Relaxed surfaces of MgRb2S2 (Ibam)

Miller indices refer to the conventional cell with roughly a = 7.2 Å, b = 13.3 Å, c = 6.3 Å. A slab's termination, or an adsorbate's site, needn't be the most stable one. Unless it was free, the lattice is the bulk crystal's, which may come from another functional.

A (010) slab (4 Mg, 8 Rb and 8 S atoms), relaxed in r2SCAN+rVV10:
20
Lattice="6.3617 0 0 0 7.0932 0 0 0 26.3864" pbc="T T F"
Rb 3.181 1.186 7.969
Rb 0 5.907 7.969
S 0 2.182 8.604
S 3.181 4.911 8.604
Mg 1.59 3.547 9.91
Mg 4.771 3.547 9.91
S 3.181 2.202 11.216
S 0 4.892 11.216
Rb 0 1.093 11.875
Rb 3.181 6.001 11.875
Rb 3.181 2.454 14.511
Rb 0 4.639 14.511
S 0 1.345 15.17
S 3.181 5.748 15.17
Mg 1.59 0 16.476
Mg 4.771 0 16.476
S 3.181 1.365 17.783
S 0 5.728 17.783
Rb 0 2.361 18.418
Rb 3.181 4.732 18.418

A (110) slab (6 Mg, 12 Rb and 12 S atoms), relaxed in r2SCAN+rVV10:
30
Lattice="6.3617 0 0 3.1809 7.4641 0 0 0 34.5717" pbc="T T F"
Rb 6.362 0.542 8.147
S 3.181 0.498 9.251
Rb 6.362 4.588 9.852
S 3.181 5.705 10.481
Mg 4.788 7.461 11.076
Mg 7.936 7.461 11.076
S 6.362 1.8 11.571
Rb 3.181 2.923 12.172
S 6.362 6.926 12.875
Rb 6.362 3.898 14.199
Rb 3.181 6.9 14.16
S 3.181 3.879 15.475
Rb 3.181 0.483 16.052
S 6.362 1.575 16.749
Mg 1.594 3.37 17.286
Mg 4.768 3.37 17.286
S 6.362 5.165 17.822
Rb 3.181 6.258 18.519
S 3.181 2.862 19.096
Rb 6.362 2.843 20.373
Rb 6.362 7.305 20.411
S 3.181 7.279 21.697
Rb 3.181 3.818 22.399
S 6.362 4.941 23.001
Mg 4.755 6.744 23.495
Mg 7.969 6.744 23.495
S 3.181 1.036 24.09
Rb 6.362 2.153 24.719
S 3.181 6.243 25.321
Rb 6.362 6.199 26.425

A (121) slab (6 Mg, 12 Rb and 12 S atoms), relaxed in r2SCAN+rVV10:
30
Lattice="8.1136 0 0 0.6065 9.5088 0 0 0 27.053" pbc="T T F"
Rb 4.398 0.505 8.188
Rb 1.151 7.507 8.402
S 7.444 1.016 9.088
Mg 6.576 3.202 9.163
S 4.217 3.388 9.659
S 7.399 5.33 9.826
S 3.882 7.669 10.095
Mg 5.05 5.546 10.506
Rb 1.956 1.213 11.056
Rb 7.035 8.322 11.454
Rb 1.866 4.855 11.704
Rb 6.052 2.561 12.431
Mg 3.747 7.731 12.545
S 4.851 5.603 13.03
S 1.484 7.958 13.45
S 4.161 0.194 13.603
S 0.793 2.55 14.023
Mg 1.898 0.422 14.508
Rb 7.706 5.592 14.622
Rb 3.779 3.297 15.349
Rb 7.329 9.339 15.599
Rb 3.689 6.939 15.997
Mg 0.594 2.606 16.547
S 1.763 0.484 16.958
S 6.359 2.822 17.227
S 1.427 4.765 17.394
Mg 7.182 4.95 17.89
S 6.314 7.137 17.965
Rb 4.493 0.646 18.651
Rb 1.246 7.647 18.865

A (011) slab (6 Mg, 12 Rb and 12 S atoms), relaxed in r2SCAN+rVV10:
30
Lattice="7.0932 0 0 -3.5466 7.2974 0 0 0 31.9299" pbc="T T F"
Rb 4.718 3.165 7.954
S 1.421 2.644 8.08
Mg 0.429 0.815 9.029
Rb 1.018 5.571 9.251
S -2.292 5.969 9.672
S 5.746 1.13 10.663
Rb 2.605 1.893 11.211
Mg 3.49 6.563 11.653
Rb -1.092 4.105 12.189
S 2.118 4.77 12.594
S -2.254 7.117 13.647
Rb 4.613 0.356 13.967
Mg 3.533 5.235 14.54
Rb 1.074 2.771 15.138
S 4.856 3.329 15.349
S 2.237 5.72 16.58
Rb -1.074 6.278 16.792
Mg 3.56 3.814 17.39
Rb 6.027 1.395 17.963
S 2.254 1.932 18.283
S 4.975 4.279 19.336
Rb 1.092 4.944 19.741
Mg 3.604 2.486 20.277
Rb -2.605 7.156 20.719
S 4.894 0.622 21.267
S 2.292 3.08 22.258
Rb -1.018 3.477 22.679
Mg 3.118 0.937 22.901
S -1.421 6.405 23.85
Rb 2.375 5.884 23.975

A (211) slab (8 Mg, 16 Rb and 16 S atoms), relaxed in r2SCAN+rVV10:
40
Lattice="8.1136 0 0 -0.0249 12.1149 0 0 0 26.6046" pbc="T T F"
Rb 6.304 5.339 8.247
S 1.745 11.625 8.201
Mg 7.746 10.628 8.355
Rb 3.85 1.975 8.553
S 7.161 8.388 8.715
S 0.792 3.6 8.852
Rb 4.264 9.838 8.981
Rb 1.791 6.782 9.304
Mg 0.592 1.246 9.444
S 6.458 0.19 9.56
S 4.182 4.743 10.828
Mg 1.913 3.736 10.997
Rb 0.528 10.409 11.522
S 1.706 1.415 11.737
Rb 6.41 7.231 11.717
Rb 6.711 2.818 11.837
S 3.241 8.642 11.9
Rb 4.474 11.82 12.262
Mg 3.159 6.263 12.499
S 0.889 5.346 12.556
S 6.593 9.703 14.049
Mg 4.323 8.785 14.106
Rb 3.008 3.228 14.342
S 4.242 6.406 14.704
Rb 0.796 0.115 14.768
S 5.801 1.518 14.868
Rb 1.072 7.817 14.887
Rb 6.954 4.64 15.083
Mg 5.569 11.312 15.607
S 3.3 10.305 15.777
S 1.049 2.744 17.044
Mg 6.915 1.687 17.16
Rb 5.691 8.266 17.3
Rb 3.218 5.21 17.624
S 6.69 11.448 17.753
S 0.321 6.66 17.89
Rb 3.657 0.958 18.052
Mg 7.85 4.42 18.25
S 5.737 3.423 18.404
Rb 1.178 9.709 18.358

A (332) slab (12 Mg, 24 Rb and 24 S atoms), relaxed in r2SCAN+rVV10:
60
Lattice="12.115 0 0 5.0443 14.0501 0 0 0 26.3902" pbc="T T F"
Rb 7.092 6.139 7.946
Rb 2.398 4.206 8.323
S 3.934 6.97 8.454
Mg 13.832 7.741 8.466
S 12.842 9.855 8.816
S 8.71 8.708 9.037
Rb 10.221 11.74 9.348
S 12.179 6.226 9.363
Rb 1.567 0.051 9.74
Mg 11.058 8.399 9.661
Rb 5.445 9.495 9.683
Rb 14.569 12.24 9.932
Mg 8.503 1.704 10.078
S 7.305 3.739 10.209
S 10.758 1.153 10.376
S 6.893 0.079 10.9
S 3.321 2.424 10.914
Mg 5.728 2.219 11.333
Rb 4.829 5.628 11.353
Rb 9.427 5.924 11.406
Mg 8.461 9.327 11.361
Rb 12.373 3.757 11.519
S 7.433 11.584 11.607
Rb 13.883 7.976 11.854
S 10.751 8.962 12.129
S 6.781 8.021 12.625
S 15.692 10.619 12.596
Rb 12.523 11.565 12.955
Mg 5.938 10.287 13.085
Rb 4.932 13.694 13.151
Rb 9.327 13.677 13.239
Mg 3.276 3.035 13.305
Rb 8.806 1.756 13.436
S 5.637 2.703 13.794
S 2.433 5.3 13.765
S 10.578 4.359 14.261
Rb 7.446 5.346 14.536
S 1.781 1.737 14.783
Rb 8.956 9.565 14.871
Mg 12.868 3.994 15.029
Rb 11.902 7.397 14.984
Rb 4.385 7.693 15.037
Mg 15.601 11.102 15.057
S 5.893 10.898 15.477
S 14.436 13.243 15.49
S 10.571 12.169 16.014
S 14.024 9.582 16.181
Mg 12.826 11.618 16.312
Rb 6.76 1.081 16.458
Rb 3.769 3.827 16.707
Mg 10.271 4.923 16.729
Rb 7.647 13.27 16.65
Rb 11.108 1.582 17.042
S 9.15 7.096 17.028
S 12.618 4.614 17.354
S 8.487 3.467 17.574
Mg 7.497 5.58 17.925
S 5.28 6.351 17.937
Rb 6.815 9.115 18.067
Rb 14.237 7.182 18.444

A (101) slab (6 Mg, 12 Rb and 12 S atoms), relaxed in r2SCAN+rVV10:
30
Lattice="8.1136 0 0 -2.519 7.7126 0 0 0 28.6554" pbc="T T F"
Rb 2.599 6.688 7.997
S 2.52 0.797 8.21
Rb -0.49 2.07 8.703
Mg 3.061 2.968 8.672
S 5.061 4.188 8.778
Rb -0.961 6.239 10.192
S 1.659 4.165 10.287
Mg 3.931 5.042 10.766
S 4.044 7.487 10.982
Rb 3.803 1.455 11.512
Rb -0.455 2.603 12.577
S 4.867 4.37 12.935
Mg 5.056 6.818 13.126
Rb 1.735 5.59 13.458
S -0.808 7.68 13.568
S 6.402 0.033 15.087
Rb 3.859 2.122 15.197
Mg 0.539 0.895 15.529
S 0.728 3.342 15.721
Rb 6.049 5.11 16.078
Rb 1.792 6.258 17.144
S 1.551 0.226 17.673
Mg 1.663 2.67 17.889
S 3.935 3.548 18.368
Rb 6.556 1.473 18.464
S 0.534 3.525 19.877
Mg 2.534 4.745 19.983
Rb 6.085 5.643 19.952
S 3.074 6.915 20.445
Rb 2.995 1.024 20.659

A (130) slab (6 Mg, 12 Rb and 12 S atoms), relaxed in r2SCAN+rVV10:
30
Lattice="6.3617 0 0 3.1809 12.5035 0 0 0 29.2693" pbc="T T F"
Rb 6.362 5.682 8.067
S 3.181 5.806 9.16
Rb 3.181 9.108 10.48
S 6.362 7.983 10.574
Mg 1.598 6.135 11.005
Mg 4.764 6.135 11.005
Rb 3.181 2.995 11.145
S 6.362 4.306 11.245
Rb 6.362 10.981 11.849
S 3.181 6.575 12.829
S 3.181 11.528 12.819
Rb 6.362 7.183 13.95
Rb 6.362 2.645 14.042
S 3.181 1.341 14.066
Mg 4.741 12.072 14.635
Mg 7.983 12.072 14.635
Rb 3.181 8.995 15.228
S 6.362 10.299 15.203
Rb 3.181 4.457 15.319
S 6.362 5.065 16.441
S 6.362 0.112 16.45
Rb 3.181 0.659 17.421
S 3.181 7.334 18.024
Rb 6.362 8.645 18.124
Mg 1.583 5.505 18.265
Mg 4.778 5.505 18.265
S 3.181 3.657 18.696
Rb 6.362 2.532 18.789
S 6.362 5.834 20.109
Rb 3.181 5.958 21.203
